Relaxed surfaces of SbLiMg (F-43m)

Miller indices refer to the conventional cell with roughly a = 6.6 Å. A slab's termination, or an adsorbate's site, needn't be the most stable one. Unless it was free, the lattice is the bulk crystal's, which may come from another functional.

A (110) slab (7 Li, 7 Mg and 7 Sb atoms), relaxed in r2SCAN with the first 9 atoms held:
21
Lattice="4.6759 0 0 0 6.6127 0 0 0 28.3476" pbc="T T F"
Sb 0 0 11.836
Mg 2.338 1.653 11.836
Li 0 3.306 11.836
Li 2.338 0 14.174
Sb 2.338 3.306 14.174
Mg 0 4.96 14.174
Sb 0 0 16.512
Mg 2.338 1.653 16.512
Li 0 3.306 16.512
Sb 0 0.021 6.887
Mg 2.338 1.246 7.367
Mg 0 5.023 9.059
Li 0 1.596 9.219
Sb 2.338 3.292 9.612
Li 2.338 5.082 11.622
Li 2.338 5.082 16.726
Sb 2.338 3.292 18.736
Li 0 1.596 19.128
Mg 0 5.023 19.289
Mg 2.338 1.246 20.98
Sb 0 0.021 21.461

A (111) slab (8 Li, 8 Mg and 8 Sb atoms), relaxed in r2SCAN with the first 10 atoms held:
24
Lattice="4.6759 0 0 0 8.0989 0 0 0 29.5914" pbc="T T F"
Mg 0 0 11.932
Mg 2.338 4.049 11.932
Sb 0 2.7 12.887
Sb 2.338 6.749 12.887
Li 0 0 14.796
Li 2.338 4.049 14.796
Mg 0 2.7 15.75
Mg 2.338 6.749 15.75
Sb 2.338 1.35 16.705
Sb 0 5.399 16.705
Mg 2.338 1.468 8.204
Sb 2.338 4.112 8.993
Mg 0 5.631 8.951
Sb 0 0.25 9.051
Li 0 2.844 10.053
Li 2.338 1.286 11.135
Li 0 5.4 13.843
Li 2.338 3.946 17.872
Mg 2.338 1.224 19.66
Mg 0 5.475 19.795
Sb 2.338 4.027 20.585
Sb 0 8.097 20.75
Li 0 2.671 21.426
Li 2.338 6.753 21.557
